Relaxed point defects in AgNaMoO4 (Imma)

Each is one defect in a periodic cell, named by the atoms that it adds and removes. Nearby atoms may have rearranged, and its site needn't be the most stable one. Unless it was free, the lattice is the bulk crystal's, which may come from another functional.

O in place of one Mo atom (Ag12Mo11Na12O49, charge -3, atomic moments summing to 0.9 μB), loosely relaxed in r2SCAN:
84
Lattice="0 -6.3001 9.1244 0 6.3001 9.1244 -10.1194 3.15 4.5622" pbc="T T T"
O -1.921 -1.686 4.36
Ag -6.818 3.13 4.544
O -4.912 1.577 4.598
O -2.057 1.582 4.578
Mo -3.442 1.588 5.627
O 0.001 -0.301 6.444
O -3.463 3.092 6.563
Na -1.732 -1.55 6.738
O -3.428 0.146 6.686
O -10.088 3.07 6.746
Na -1.706 4.611 6.786
O -6.716 2.997 6.897
O -6.647 0.075 6.978
O -0.166 2.912 7.5
Mo -0.014 -4.783 7.901
Mo -6.624 1.542 7.947
O -1.458 -4.628 8.915
O -0.422 2.77 8.901
Ag -3.218 0.147 9.009
O -8.029 1.459 8.988
O -5.155 1.539 8.951
Ag -10.089 3.176 8.955
O -5.268 4.753 9.035
Ag -3.382 -3.111 9.096
Ag -10.066 0.122 9.097
O -1.702 2.098 9.117
Ag -3.468 3.419 9.055
O -8.121 4.758 9.096
O -5.316 -1.642 9.246
O -1.538 -1.485 9.166
O -1.532 5.1 9.287
Mo -6.704 4.714 10.109
Mo -0.065 -1.523 10.173
Mo -0.07 4.774 10.237
Mo -6.765 -1.63 10.257
O -6.658 3.215 11.065
O -6.677 6.163 11.13
O -0.086 -2.97 11.161
O -0.004 -0.079 11.229
O -6.792 -3.085 11.282
O -6.724 -0.177 11.29
Na -8.381 1.473 11.281
Na -5.052 1.547 11.305
Na -1.664 -4.677 11.429
O -10.093 -0.231 11.39
O -3.368 -0.092 11.422
Na -1.698 1.661 11.399
O -0.072 3.377 11.373
Na -8.519 7.654 11.409
O -3.389 -3.009 11.457
O -3.485 3.25 11.517
O -3.374 6.203 11.485
Ag -9.187 4.121 12.235
Mo -3.398 -1.536 12.466
Mo -3.371 4.724 12.502
O -8.687 -1.603 13.493
O -4.871 -1.514 13.458
O -1.992 -1.494 13.512
Ag -0.002 -0.077 13.606
Ag -6.832 0.044 13.644
Ag -6.573 3.071 13.649
O -4.712 4.766 13.631
Ag -6.624 6.408 13.621
O -8.763 1.526 13.691
O -7.941 4.721 13.736
O -4.859 1.6 13.759
O -1.959 1.553 13.779
O -8.755 7.993 13.781
Mo -3.402 1.579 14.787
Na -5.112 -1.551 15.837
O -3.418 0.117 15.791
O -3.383 3.009 15.85
Na -5.082 4.712 15.946
Na -8.443 4.786 15.879
Na -8.506 -1.488 15.955
O -0.057 0.047 16.013
O -6.803 0.162 15.988
O -6.747 3.041 16.187
Mo -6.782 1.554 17.123
O -5.303 1.53 18.117
O -8.21 1.585 18.145
Ag -3.411 0.136 18.22
O -8.215 4.696 18.37
Na -5.07 1.569 20.49

Na in place of one O atom (Ag12Mo12Na13O47, charge +1), loosely relaxed in r2SCAN:
84
Lattice="0 -6.3001 9.1244 0 6.3001 9.1244 -10.1194 3.15 4.5622" pbc="T T T"
O -0.017 -0.157 2.109
O -1.978 -1.605 4.436
Ag -0.009 -0.138 4.443
Ag -0.013 -2.894 4.503
Ag -6.76 3.115 4.605
O -1.899 1.532 4.729
O -4.801 1.564 4.709
Mo -3.364 1.55 5.737
Na -0.029 2.3 5.703
Na -1.744 -1.615 6.796
O -3.395 0.1 6.757
O -3.345 3.011 6.763
O -0.022 -3.358 6.881
O -6.733 0.102 6.941
O -0.021 0.12 6.853
O -6.778 3.018 6.935
Na -5.103 4.675 6.878
Mo -0.017 -4.748 8.011
Mo -6.736 1.56 7.956
Mo -0.017 1.068 8.377
O -1.462 -4.718 9.019
O -8.166 1.537 9.008
O -5.294 1.58 8.973
Ag -3.348 -3.178 9.132
O -1.5 -1.634 9.137
Ag -3.403 -0.008 9.148
O -1.558 1.535 9.119
Ag -3.396 3.151 9.128
O -1.469 4.67 9.205
Ag -3.392 6.258 9.162
O -5.224 -1.582 9.273
O -8.275 4.672 9.288
O -5.371 4.723 9.269
Mo -0.018 -1.537 10.117
Mo -0.02 4.675 10.224
Mo -6.66 -1.591 10.302
Mo -6.805 4.697 10.297
O -0.01 -3.006 11.142
O -6.716 -0.124 11.289
O -0.017 -0.148 11.257
O -6.766 3.246 11.312
O -0.017 3.245 11.29
O -6.83 6.153 11.329
Na -1.675 -4.703 11.429
O -6.64 -3.015 11.368
Na -8.413 1.529 11.365
Na -5.082 1.573 11.404
Na -5.045 7.826 11.442
O -3.415 -3.05 11.538
O -3.407 -0.165 11.542
Na -1.733 1.554 11.452
O -3.419 3.256 11.498
O -3.376 6.172 11.494
Mo -3.412 4.713 12.514
Mo -3.445 -1.61 12.564
O -4.852 4.73 13.535
O -8.685 -1.568 13.573
O -4.895 -1.579 13.568
O -2.037 -1.645 13.672
Ag -6.804 -0.037 13.703
O -8.658 1.523 13.694
Ag -6.75 3.145 13.712
O -8.594 4.675 13.687
Ag -6.763 6.294 13.691
O -2.078 1.503 13.791
O -4.942 1.571 13.83
O -8.691 7.819 13.767
Ag -0.03 0.766 13.996
Mo -3.5 1.566 14.854
O -3.441 3.032 15.842
O -3.508 0.143 15.92
Na -8.47 -1.551 15.999
Na -1.855 -1.428 16.005
Na -8.418 4.7 16.026
Na -5.077 4.725 15.97
O -6.72 0.101 16.1
O -6.74 2.986 16.117
O -0.02 0.013 16.215
Mo -6.684 1.538 17.132
Ag -10.116 1.36 17.771
O -5.23 1.57 18.132
O -8.082 1.491 18.252
O -8.091 4.642 18.375
Na -8.301 1.719 20.574

Na in place of one O atom (Ag12Mo12Na13O47, charge +3), loosely relaxed in r2SCAN:
84
Lattice="0 -6.3001 9.1244 0 6.3001 9.1244 -10.1194 3.15 4.5622" pbc="T T T"
O -0.143 -0.235 1.888
Na -1.745 1.47 2.197
O -1.873 -1.449 4.334
O -4.69 1.55 4.666
O -1.773 1.578 4.855
Mo -3.307 1.565 5.753
Na -1.831 -1.656 6.673
O -0.064 -3.188 6.813
O -3.295 0.148 6.836
O -3.269 3.029 6.789
O -6.708 3.057 6.816
Na -8.459 4.617 6.758
Na -5.07 -1.519 6.872
O -6.634 0.174 6.942
Na -1.099 2.578 7.417
Mo -0.027 -4.635 7.877
Mo -6.68 1.651 7.911
O -1.484 -4.653 8.869
O -8.161 1.651 8.885
O -1.337 4.296 8.933
O -5.251 1.695 8.967
Ag -10.088 3.084 8.979
Ag -3.546 -3.293 9.108
O -5.272 -1.57 9.242
Ag -3.436 0.08 9.183
O -0.942 1.105 9.189
Ag -3.537 3.381 9.167
O -5.506 4.74 9.249
O -8.366 4.763 9.204
O -1.772 -1.759 9.524
Mo -6.672 -1.554 10.32
Mo -6.939 4.739 10.279
Mo -0.269 -1.776 10.39
Na -8.323 1.429 11.157
O -0.051 -3.259 11.283
O -6.647 -0.083 11.318
O -6.881 3.29 11.331
O -6.913 6.196 11.29
O -3.399 6.167 11.333
O -6.648 -2.988 11.382
Na -5.04 1.6 11.379
O -9.711 3.822 11.44
Na -5.077 7.859 11.384
O -0.183 -0.402 11.459
O -3.354 -0.16 11.52
Na -1.718 1.541 11.484
O -3.327 3.255 11.51
O -3.381 -3.066 11.571
Mo -3.329 4.769 12.445
Mo -3.349 -1.602 12.567
Mo -9.522 3.688 13.16
O -8.732 -1.357 13.489
O -4.728 4.821 13.512
O -4.76 -1.559 13.629
O -1.872 -1.636 13.581
O -9.122 1.861 13.603
Ag -0.034 3.156 13.601
Ag -6.597 6.473 13.65
Ag -6.696 -3.12 13.66
Ag -0.014 -3.091 13.687
Ag -6.724 -0.058 13.663
O -4.88 1.554 13.745
Ag -6.456 3.194 13.674
O -8.632 7.759 13.719
O -8.29 4.759 13.773
O -1.995 1.513 13.903
Mo -10.114 7.706 14.671
Mo -3.487 1.604 14.843
Na -1.868 -1.149 15.847
O -3.498 3.098 15.791
O -10.073 6.354 15.837
Na -5.148 -1.526 15.981
O -6.891 0.159 15.982
O -3.587 0.22 15.967
O -6.884 3.048 16.017
Na -8.269 4.886 16.159
Mo -6.887 1.591 17.039
O -8.327 1.579 18.088
O -5.459 1.604 18.082
Ag -3.531 0.045 18.223
Ag -10.098 3.291 18.275
O -8.154 4.743 18.477
Na -8.316 1.766 20.463
O -10.083 3.295 20.627

Na in place of one O atom (Ag12Mo12Na13O47, charge -1), loosely relaxed in r2SCAN:
84
Lattice="0 -6.3001 9.1244 0 6.3001 9.1244 -10.1194 3.15 4.5622" pbc="T T T"
O -1.485 -1.583 4.258
O -2.085 1.539 4.462
Ag -6.719 3.025 4.61
O -4.894 1.473 4.801
Mo -3.344 1.554 5.717
O -10.027 2.99 6.628
O -3.412 3.096 6.626
Na -1.69 -1.676 6.752
O -3.308 0.092 6.784
Na -5.013 -1.555 6.945
O -0.116 0.103 6.945
O -0.111 3.025 6.917
O -6.746 3.023 6.971
O -6.689 0.123 7.183
Mo -1.021 1.57 7.43
Mo -6.735 1.627 8.091
O -1.404 -4.737 8.973
O -1.829 1.613 9.023
O -8.211 1.619 9.077
O -5.297 1.671 9.128
Ag -10.04 3.295 9.06
Ag -3.44 3.315 9.142
O -5.241 4.747 9.126
O -8.201 4.753 9.057
Ag -3.395 -3.206 9.173
Ag -3.507 -0.07 9.194
O -1.399 4.71 9.186
O -1.504 -1.557 9.267
O -5.291 -1.575 9.35
Mo -6.744 4.731 10.085
Mo -0.033 -1.553 10.251
Mo -6.738 -1.579 10.37
O -6.838 3.316 11.153
O -6.835 6.109 11.2
Na -1.643 -4.735 11.32
O -0.001 -3.017 11.275
Na -1.656 1.567 11.35
O -6.734 -3.049 11.363
O -6.737 -0.121 11.393
Na -8.446 1.566 11.408
O -3.26 6.163 11.444
Na -8.437 7.852 11.401
O -3.399 -3.013 11.488
O -10.103 -0.124 11.496
Na -5.059 1.682 11.476
O -3.263 3.235 11.547
Na -5.043 7.753 11.524
O -3.395 -0.094 11.57
Mo -10.086 -1.586 12.499
Mo -3.393 -1.575 12.545
Na -8.45 4.614 12.493
Mo -3.043 4.727 12.495
O -8.63 -1.593 13.5
Ag -0.066 -3.171 13.647
O -4.841 -1.578 13.554
O -1.927 -1.57 13.551
Ag -0.008 0.001 13.636
Ag -6.782 0.153 13.724
O -8.755 1.591 13.744
O -4.247 4.748 13.737
O -8.631 7.821 13.695
O -4.834 1.627 13.86
O -1.943 1.609 13.856
Ag -6.491 3.361 13.896
Ag -6.547 6.042 13.873
Mo -10.052 7.826 14.742
Mo -3.382 1.594 14.877
O -10.016 6.345 15.737
O -10.087 3.067 15.833
Na -8.418 -1.566 15.856
Na -5.083 -1.564 15.899
Na -1.711 -1.488 15.921
O -3.392 0.116 15.864
O -3.362 3.004 15.971
O -6.745 0.173 16.062
Na -8.293 4.703 16.055
O -6.673 3.042 16.351
Mo -6.753 1.53 17.235
Ag -3.328 0.033 18.238
O -8.255 1.526 18.188
Ag -9.993 6.186 18.171
O -5.322 1.458 18.281
O -8.185 4.727 18.467
O -10.108 3.273 20.571

Na in place of one O atom (Ag12Mo12Na13O47, charge -3), loosely relaxed in r2SCAN:
84
Lattice="0 -6.3001 9.1244 0 6.3001 9.1244 -10.1194 3.15 4.5622" pbc="T T T"
O -0.045 -0.118 1.899
O -2.295 1.34 4.413
O -1.721 -1.442 4.47
O -5.221 1.59 4.534
Ag -0.068 0.461 4.628
Mo -3.686 1.53 5.46
O -3.433 3.017 6.422
O -3.497 0.231 6.684
Na -1.712 -1.52 6.834
O -6.859 3.081 6.831
Na -5.098 4.673 6.832
Na -5.097 -1.409 6.891
O -0.016 -3.191 6.965
O -6.908 0.147 6.966
Na -1.413 1.874 7.239
Mo -7.107 1.657 7.887
Mo -0.023 -4.636 7.998
O -8.669 1.684 8.755
O -1.494 -4.639 8.98
O -1.443 4.617 9.033
Ag -3.292 0.395 9.088
O -5.918 1.67 9.142
Ag -3.435 3.013 9.108
O -7.96 4.543 9.095
Ag -3.261 6.22 9.12
Ag -3.451 -3.084 9.166
O -5.34 -1.536 9.218
O -0.42 1.522 9.181
O -1.741 -1.554 9.312
O -5.149 4.693 9.288
Ag -10.11 6.333 9.531
Mo -0.031 4.67 10.108
Mo -6.644 4.647 10.242
Mo -6.767 -1.554 10.253
Mo -0.264 -1.39 10.297
Na -8.346 1.471 11.032
O -6.75 -3.03 11.241
O -6.768 6.155 11.179
O -6.762 -0.13 11.319
Na -5.03 1.602 11.274
Na -1.715 1.637 11.287
O -0.046 3.314 11.253
Na -5.069 7.827 11.344
Na -1.633 -4.582 11.358
O -6.741 3.247 11.352
O -3.281 6.18 11.394
O -3.569 -0.131 11.462
O -9.941 3.105 11.51
O -3.495 -3.019 11.62
O -0.221 -0.153 11.588
O -3.302 3.318 11.762
Mo -3.651 -1.502 12.567
Mo -3.197 4.861 12.602
Mo -9.331 3.516 13.169
Ag -6.934 -3.083 13.622
O -8.68 -1.511 13.556
O -5.145 -1.472 13.551
O -2.298 -1.322 13.648
Ag -0.075 3.092 13.629
Ag -6.812 6.259 13.616
O -8.696 7.77 13.648
Ag -6.925 0.204 13.702
O -4.61 1.474 13.694
O -8.781 1.67 13.743
Ag -6.147 2.984 13.717
O -4.613 4.971 13.657
Ag -0.027 -0.352 13.831
O -1.76 1.554 13.908
O -7.857 4.321 13.907
Mo -3.257 1.578 14.837
O -10.001 0.187 15.655
O -3.344 3.076 15.788
Na -1.822 -1.489 15.877
O -3.372 0.185 15.932
Na -8.465 -1.471 15.951
O -6.635 0.147 16.072
O -0.017 0.201 16.113
O -6.563 3.075 16.142
Na -8.448 4.687 16.104
Mo -6.557 1.598 17.112
O -5.097 1.562 18.138
O -7.953 1.672 18.152
O -8.244 4.781 18.402
Na -8.375 1.585 20.459

Na in place of one O atom (Ag12Mo12Na13O47, charge +2, atomic moments summing to 0.9 μB), loosely relaxed in r2SCAN:
84
Lattice="0 -6.3001 9.1244 0 6.3001 9.1244 -10.1194 3.15 4.5622" pbc="T T T"
O -0.012 -0.189 2.075
Na -5.037 1.541 2.309
Na -1.684 1.546 2.331
O -1.968 -1.549 4.435
Ag -0.018 -0.062 4.441
Ag -0.016 -2.848 4.465
Ag -6.736 3.098 4.592
O -4.702 1.595 4.701
O -1.786 1.537 4.822
Mo -3.3 1.57 5.772
Na -0.021 2.216 6.071
O -0.021 -3.416 6.826
Na -1.745 -1.614 6.769
Na -5.059 -1.548 6.844
O -3.375 0.126 6.802
O -3.296 3.035 6.784
O -6.772 3.046 6.909
Na -8.465 4.701 6.89
Na -5.116 4.695 6.87
O -6.696 0.144 6.961
O -0.014 0.206 7.205
Mo -0.014 -4.811 7.949
Mo -6.733 1.609 7.96
Mo -0.012 0.797 8.9
O -1.439 -4.767 8.988
O -8.182 1.6 8.991
O -5.299 1.653 8.987
Ag -3.407 -3.282 9.098
O -1.489 -1.884 9.073
Ag -3.408 0.056 9.139
O -1.56 1.636 9.137
Ag -3.44 3.23 9.148
O -5.196 -1.572 9.249
O -1.462 4.646 9.168
Ag -3.416 6.245 9.159
O -5.453 4.747 9.26
O -8.371 4.682 9.382
Mo -0.029 -1.798 10.039
Mo -0.017 4.647 10.194
Mo -6.637 -1.581 10.273
Mo -6.856 4.717 10.331
O -0.023 -0.08 10.788
O -6.706 -0.099 11.235
O -0.018 -3.058 11.295
Na -8.413 1.539 11.324
O -0.012 3.21 11.264
O -6.86 6.18 11.345
O -6.59 -2.982 11.368
Na -5.09 1.598 11.399
O -6.773 3.271 11.357
O -3.379 -3.053 11.511
O -3.373 -0.166 11.481
Na -1.819 1.643 11.502
O -3.451 3.295 11.528
O -3.381 6.196 11.478
Mo -3.432 -1.604 12.521
Mo -3.418 4.759 12.528
Ag -0.02 -1.853 13.317
O -8.701 -1.621 13.541
O -4.882 -1.57 13.525
O -8.696 1.263 13.623
O -4.852 4.802 13.554
O -2.046 -1.626 13.654
Ag -6.755 -0.112 13.66
Ag -6.736 3.191 13.698
O -8.57 4.761 13.705
Ag -6.716 6.383 13.706
O -8.701 7.788 13.719
O -2.081 1.461 13.79
O -4.954 1.575 13.802
Ag -0.016 0.793 13.938
Mo -3.517 1.57 14.833
O -3.451 3.051 15.795
O -3.563 0.172 15.933
Na -1.906 -1.368 15.977
O -6.773 2.982 16.049
O -0.018 -0.043 16.142
O -6.769 0.097 16.07
Na -8.32 4.787 16.059
Mo -6.72 1.542 17.086
O -5.275 1.575 18.097
O -8.11 1.515 18.213
O -8.072 4.608 18.352
Na -8.251 1.782 20.532

Na in place of one O atom (Ag12Mo12Na13O47, charge -2, atomic moments summing to 0.7 μB), loosely relaxed in r2SCAN:
84
Lattice="0 -6.3001 9.1244 0 6.3001 9.1244 -10.1194 3.15 4.5622" pbc="T T T"
O -0.066 -0.202 1.862
O -1.686 -1.453 4.403
O -2.339 1.294 4.514
Ag -0.019 0.487 4.632
O -5.225 1.588 4.618
Mo -3.71 1.505 5.572
O -3.415 2.998 6.541
Na -1.718 -1.531 6.812
O -3.517 0.208 6.816
O -6.839 3.071 6.827
Na -5.082 -1.467 6.889
O -0.03 -3.222 6.965
O -6.837 0.156 6.99
Na -1.301 1.991 7.094
Mo -6.984 1.664 7.916
Mo -0.019 -4.667 7.996
O -8.51 1.675 8.834
O -1.474 -4.679 8.998
O -1.48 4.477 9.018
Ag -3.399 0.283 9.112
O -5.668 1.716 9.072
Ag -3.411 3.015 9.117
O -7.899 4.562 9.088
Ag -3.248 6.267 9.106
Ag -3.452 -3.147 9.166
O -5.336 -1.529 9.231
O -0.71 1.411 9.16
O -1.772 -1.598 9.334
O -5.093 4.709 9.286
Ag -10.08 6.378 9.362
Mo -0.043 4.585 10.083
Mo -6.594 4.663 10.242
Mo -6.766 -1.547 10.266
Mo -0.294 -1.427 10.317
Na -8.375 1.481 11.119
O -6.735 6.162 11.193
O -6.747 -3.021 11.257
O -6.757 -0.103 11.307
Na -5.058 1.618 11.335
O -6.707 3.25 11.334
Na -1.621 -4.603 11.405
O -3.532 -0.07 11.414
Na -1.708 1.601 11.389
O -3.263 6.222 11.394
Na -5.057 7.852 11.384
O -9.983 3.105 11.506
O -3.475 -2.99 11.619
O -0.233 -0.191 11.608
O -3.284 3.352 11.635
Mo -3.638 -1.459 12.529
Mo -3.169 4.866 12.549
Mo -9.474 3.522 13.195
O -8.665 -1.53 13.539
O -5.129 -1.441 13.502
Ag -6.933 -3.097 13.622
O -2.304 -1.301 13.631
Ag -0.027 3.126 13.638
O -4.561 4.958 13.637
Ag -6.798 6.236 13.628
O -8.723 7.714 13.61
Ag -6.949 0.23 13.7
O -4.669 1.563 13.702
O -8.835 1.695 13.726
Ag -6.26 3.083 13.705
Ag -0.027 -0.274 13.84
O -1.807 1.609 13.883
O -8.044 4.403 13.904
Mo -3.296 1.618 14.827
O -9.984 0.149 15.654
O -3.362 3.097 15.806
O -10.107 6.39 15.803
Na -5.091 -1.588 15.922
Na -8.453 -1.504 15.943
Na -1.827 -1.443 15.853
O -3.395 0.208 15.904
O -6.642 0.154 16.052
O -0.024 0.166 16.108
O -6.598 3.08 16.118
Na -8.407 4.693 16.135
Mo -6.585 1.602 17.097
O -5.138 1.574 18.138
O -7.986 1.658 18.133
O -8.243 4.775 18.417
Na -8.366 1.574 20.443

Na in place of one Mo atom (Ag12Mo11Na13O48, charge -5), loosely relaxed in r2SCAN:
84
Lattice="0 -6.3001 9.1244 0 6.3001 9.1244 -10.1194 3.15 4.5622" pbc="T T T"
O -0.003 -0.09 2.254
Na -4.982 1.558 2.272
O -1.874 -1.701 4.388
Ag 0 0.107 4.465
O -2.359 1.531 4.455
O -5.208 1.438 4.576
Ag -0.001 -3.094 4.653
Mo -3.697 1.512 5.56
O -3.666 3.013 6.502
O -3.562 0.104 6.621
Na -5.135 4.702 6.829
Na -1.68 -1.339 6.869
O -6.827 3.005 6.867
Na -1.828 4.579 6.892
O -0.004 -3.193 7.045
O -6.713 0.065 7.001
Mo -6.812 1.558 7.937
Na -0.003 1.615 7.865
Mo 0 -4.633 8.059
O -8.249 1.453 8.941
O -5.451 1.634 9.035
Ag -3.241 2.961 9.021
O -7.758 4.682 9.012
O -1.46 -4.668 9.08
Ag -3.333 -2.976 9.134
Ag -3.463 -0.026 9.1
O -4.911 4.588 9.138
O -5.299 -1.434 9.249
O -1.863 1.359 9.191
Ag -10.116 6.083 9.224
O -1.426 4.826 9.281
O -1.405 -1.72 9.464
Mo -6.422 4.666 10.12
Mo -6.769 -1.506 10.256
Mo -0.002 4.762 10.313
O -10.113 3.068 11.032
O -6.454 6.168 11.06
O -6.554 3.261 11.186
O -10.117 6.67 11.159
O -6.701 -2.971 11.257
O -6.822 -0.08 11.319
Na -5.029 1.599 11.326
Na -1.708 -4.704 11.423
Na -1.661 1.528 11.387
Na -8.431 1.803 11.422
O -3.294 6.154 11.436
O -3.486 -2.967 11.537
O -0.001 -0.193 11.549
Na -8.291 7.739 11.457
O -3.401 3.214 11.563
O -3.531 -0.076 11.654
Mo -3.308 4.705 12.504
Mo -3.575 -1.542 12.62
Ag -6.866 -3.136 13.641
O -8.656 -1.511 13.639
O -5.075 -1.525 13.595
O -4.674 4.775 13.596
Ag -6.876 6.117 13.584
O -2.189 -1.488 13.672
Ag -6.782 0.175 13.698
Ag -6.662 3.132 13.661
O -8.259 4.525 13.75
O -1.898 1.584 13.824
O -4.82 1.714 13.811
O -8.698 7.981 13.844
O -8.707 1.439 14.028
Mo -3.351 1.643 14.818
Mo -10.117 1.508 15.065
O -3.416 0.177 15.819
O -3.3 3.069 15.882
Na -8.457 4.677 15.947
Na -5.089 4.747 15.894
O -10.117 6.427 15.85
Na -8.411 -1.554 15.976
O -10.116 0.042 16.11
O -6.627 0.182 16.101
O -6.589 3.074 16.213
Mo -6.541 1.609 17.182
Ag -3.253 0.015 18.207
O -5.042 1.626 18.159
O -7.928 1.662 18.233
O -8.222 4.735 18.385
Ag -10.118 2.636 18.49
O -10.117 3.42 20.681

Na in place of one Mo atom (Ag12Mo11Na13O48, charge -4, atomic moments summing to 0.9 μB), loosely relaxed in r2SCAN:
84
Lattice="0 -6.3001 9.1244 0 6.3001 9.1244 -10.1194 3.15 4.5622" pbc="T T T"
O 0.001 -0.071 2.267
Na -4.992 1.541 2.271
O -1.75 -1.625 4.36
Ag 0 0.212 4.529
O -2.285 1.491 4.464
O -5.157 1.433 4.585
Mo -3.645 1.501 5.563
O 0.001 -0.03 6.533
O -3.618 3.006 6.493
O -3.537 0.109 6.642
Na -1.699 -1.38 6.843
Na -5.123 4.69 6.831
O -6.824 3.005 6.864
Na -1.783 4.556 6.88
O -0.003 -3.191 7.011
O -6.753 0.085 7.043
Mo 0.001 -4.648 8.01
Mo -6.887 1.584 7.961
Na 0 1.619 8.02
O -8.371 1.525 8.925
O -1.45 -4.678 9.034
Ag -3.304 2.977 9.039
O -7.834 4.635 9.029
Ag -3.348 -2.993 9.138
Ag -3.493 -0.008 9.12
O -5.548 1.644 9.081
O -4.962 4.582 9.147
O -1.914 1.392 9.193
Ag -10.118 6.152 9.172
O -5.28 -1.435 9.264
O -1.416 4.839 9.268
O -1.404 -1.717 9.441
Mo -6.473 4.651 10.126
Mo -6.751 -1.511 10.268
Mo 0 4.786 10.311
Mo -0.001 -1.645 10.483
O -6.5 6.157 11.054
O -10.117 6.496 11.13
O -6.578 3.263 11.211
O -6.702 -2.986 11.254
O -6.814 -0.088 11.335
Na -1.724 -4.707 11.377
Na -1.689 1.535 11.38
Na -5.016 1.616 11.354
Na -8.419 1.769 11.406
O -3.297 6.156 11.427
Na -8.329 7.704 11.446
O 0 -3.111 11.542
O -3.469 -2.974 11.537
O -0.003 -0.176 11.499
O -3.363 3.236 11.6
O -3.521 -0.082 11.675
Mo -3.235 4.734 12.521
Mo -3.538 -1.555 12.629
Ag -6.844 -3.151 13.634
O -8.667 -1.523 13.597
O -5.033 -1.549 13.606
O -4.576 4.788 13.638
Ag -6.812 6.132 13.607
O -2.121 -1.504 13.655
Ag -6.772 0.157 13.703
Ag -6.628 3.147 13.683
Ag 0 3.072 13.714
O -1.922 1.596 13.822
O -4.841 1.712 13.826
O -8.203 4.551 13.752
O -8.704 7.99 13.829
O -8.715 1.439 14.005
Mo -3.369 1.639 14.83
O -3.413 0.164 15.815
O -10.115 6.434 15.817
Na -8.393 -1.552 15.942
O -3.31 3.063 15.896
Na -8.428 4.678 15.942
Na -5.104 4.766 15.915
O -6.645 0.175 16.102
O -6.6 3.067 16.237
Mo -6.578 1.595 17.193
Ag -3.275 -0.001 18.195
O -7.996 1.644 18.218
O -5.084 1.602 18.17
Ag -10.118 2.794 18.408
O -8.198 4.743 18.385
O -10.116 3.388 20.637

Ag in place of one O atom (Ag13Mo12Na12O47, charge +1), loosely relaxed in r2SCAN:
84
Lattice="0 -6.3001 9.1244 0 6.3001 9.1244 -10.1194 3.15 4.5622" pbc="T T T"
O -2.082 -1.612 4.464
Ag -0.047 -0.082 4.47
Ag -0.001 -3.09 4.58
O -4.743 1.65 4.627
O -1.885 1.583 4.671
Mo -3.328 1.603 5.694
O -3.395 0.145 6.717
O -10.11 3.006 6.718
O -3.339 3.048 6.728
Na -5.076 -1.564 6.849
Na -1.751 -1.639 6.814
O -0.229 0.101 6.784
O -0.167 3.069 6.811
Na -8.433 4.724 6.85
O -6.738 3.021 6.905
O -6.744 0.11 6.99
Mo -0.354 1.582 7.726
Mo -0.007 -4.725 7.967
Mo -6.74 1.595 7.975
O -1.467 -4.732 8.969
O -8.186 1.607 9
O -5.297 1.608 8.992
O -1.546 1.594 9.006
Ag -3.356 -3.134 9.112
Ag -3.414 -0.06 9.089
Ag -3.416 3.205 9.119
O -1.389 -1.518 9.22
O -8.182 4.742 9.231
O -5.307 4.729 9.205
Ag -3.361 6.29 9.151
O -5.315 -1.576 9.276
O -1.437 4.681 9.256
Mo -6.737 4.738 10.244
Mo -6.746 -1.575 10.318
O -6.737 -3.035 11.341
O -6.74 -0.11 11.336
Na -5.048 1.545 11.348
O 0.001 3.246 11.33
O -6.746 3.284 11.294
O -6.722 6.197 11.275
Na -5.038 -4.69 11.369
Na -1.68 -4.73 11.372
Na -8.423 1.572 11.393
Na -1.699 1.58 11.44
Na -8.423 7.866 11.405
O -3.332 -3.021 11.451
O -10.114 -0.115 11.51
O -3.35 -0.115 11.451
O -3.433 3.262 11.506
O -3.428 6.155 11.514
Mo -3.349 -1.566 12.48
Mo -3.499 4.704 12.538
Ag -8.027 4.58 13.067
O -4.79 -1.577 13.512
O -1.914 -1.546 13.514
O -4.998 4.695 13.528
O -8.698 -1.575 13.58
Ag -6.758 -3.07 13.686
Ag -6.744 -0.149 13.681
O -4.608 1.478 13.728
O -8.607 1.657 13.782
Ag -6.582 6.652 13.789
O -8.668 7.802 13.807
O -1.775 1.571 13.918
Ag -6.473 2.652 13.881
Mo -10.072 1.628 14.807
Mo -10.117 7.833 14.839
Mo -3.262 1.543 14.875
O -10.079 0.158 15.808
Na -5.035 -1.57 15.941
Na -1.703 -1.516 15.936
O -3.333 0.102 15.907
O -3.396 3.004 15.886
O -10.083 3.062 15.858
O -6.723 0.152 16.023
O -6.741 3.071 16.148
Na -8.404 4.745 16.144
Mo -6.728 1.568 17.112
Ag -10.115 0.04 18.148
O -8.17 1.545 18.136
O -5.287 1.547 18.13
Ag -10.078 3.111 18.253
O -8.203 4.727 18.443
O -10.097 3.266 20.639
